Relaxed structures: InAs/In0.5625Al0.3125Ga0.125As0.8125Sb0.1875 on InAs(001)

Each layer is strained to the substrate's lattice, and an alloy is one quasirandom cell.

Bulk In0.5625Al0.3125Ga0.125As0.8125Sb0.1875, strained in its (001) plane (5 Al, 13 As, 2 Ga, 9 In and 3 Sb atoms), relaxed in r2SCAN+rVV10:
32
Lattice="8.6069 0 0 0 8.6069 0 0 0 11.7308" pbc="T T T"
Al 4.165 8.601 0.61
Al 4.248 4.312 0.699
Al 0.174 8.511 0.695
In 0.047 4.37 0.776
Sb 6.447 8.576 1.97
As 2.201 0.06 2.118
As 6.315 4.343 2.081
As 2.297 4.231 2.217
Al 2.284 2.12 3.544
In 6.321 2.204 3.615
In 2.2 6.477 3.644
In 6.401 6.416 3.717
Sb 0.106 2.172 5.041
As 0.023 6.438 5.137
As 4.173 2.05 5.156
As 4.269 6.55 5.243
In 4.238 4.298 6.618
Ga 4.246 8.601 6.615
In 0.07 4.364 6.735
In 0.048 8.55 6.698
As 6.317 8.591 7.982
As 6.422 4.335 8.092
As 2.291 8.586 8.175
As 2.2 4.332 8.28
Ga 2.277 2.145 9.504
In 6.314 2.126 9.5
Al 2.214 6.468 9.581
In 6.394 6.498 9.606
Sb 0.091 2.063 10.935
As 0.131 6.536 10.956
As 4.188 2.169 11.068
As 4.17 6.44 11.085

A superlattice of the two layers (9 Al, 43 As, 2 Ga, 37 In and 5 Sb atoms), relaxed in r2SCAN:
96
Lattice="8.6069 0 0 0 8.6069 0 0 0 35.8609" pbc="T T T"
In 4.281 0.029 0.748
In 4.256 4.265 0.754
In 0.026 4.357 0.817
In 8.605 8.545 0.769
As 6.439 0.004 2.27
As 2.159 4.309 2.343
As 6.43 4.291 2.267
As 2.147 8.596 2.299
In 2.14 2.138 3.828
In 6.455 2.15 3.808
In 2.166 6.465 3.846
In 6.427 6.45 3.794
As 4.303 2.147 5.336
As 8.596 2.148 5.343
As 8.588 6.456 5.321
As 4.311 6.458 5.362
In 4.304 0.006 6.873
In 4.302 4.295 6.866
In 8.601 4.307 6.854
In 8.6 8.6 6.86
As 2.145 0 8.388
As 6.457 0.001 8.388
As 2.144 4.302 8.382
As 6.457 4.301 8.383
In 2.147 2.154 9.915
In 6.461 2.152 9.907
In 2.149 6.452 9.91
In 6.459 6.454 9.903
As 8.601 2.149 11.44
As 4.311 2.157 11.426
As 4.31 6.45 11.422
As 8.603 6.457 11.434
In 4.312 8.604 12.936
In 4.329 4.307 12.956
In 8.591 4.306 12.956
In -0.001 8.604 12.966
As 2.156 4.303 14.44
As 2.172 0.001 14.461
As 6.462 4.314 14.517
As 6.444 8.598 14.483
In 6.44 2.136 16.013
In 2.181 2.167 15.965
In 2.169 6.441 15.961
In 6.449 6.473 16.049
As 0.031 2.079 17.479
As 0.051 6.528 17.527
As 4.29 2.175 17.561
As 4.265 6.433 17.564
Al 0.142 0.026 18.831
Al 4.203 8.606 18.805
Al 4.292 4.307 18.904
In 0.027 4.279 18.97
Sb 6.463 8.597 20.182
As 2.189 0.086 20.25
As 6.326 4.325 20.309
As 2.301 4.22 20.373
Al 2.294 2.121 21.713
In 6.312 2.199 21.842
In 2.183 6.489 21.779
In 6.427 6.421 21.901
Sb 0.122 2.172 23.224
As 0.041 6.438 23.324
As 4.157 2.053 23.352
As 4.261 6.554 23.387
In 4.233 4.313 24.793
Ga 4.243 8.593 24.786
In 0.08 4.361 24.92
In 0.059 8.552 24.879
As 6.317 8.591 26.15
As 6.422 4.336 26.268
As 2.298 8.581 26.355
As 2.205 4.334 26.47
Ga 2.283 2.138 27.683
In 6.309 2.123 27.676
Al 2.214 6.473 27.763
In 6.392 6.504 27.779
Sb 0.094 2.047 29.108
As 0.13 6.549 29.128
As 4.187 2.163 29.255
As 4.169 6.444 29.266
Al 4.159 8.598 30.534
Al 4.24 4.315 30.605
In 0.049 4.371 30.646
Al 0.178 8.506 30.62
As 6.327 4.348 31.948
Sb 6.444 8.571 31.891
As 2.201 0.052 32.059
As 2.275 4.238 32.11
Al 2.262 2.143 33.452
In 6.334 2.228 33.492
In 6.407 6.389 33.613
In 2.192 6.454 33.586
As 4.182 2.15 35.009
Sb 0.09 2.17 34.968
As 0.002 6.43 35.074
As 4.291 6.446 35.156
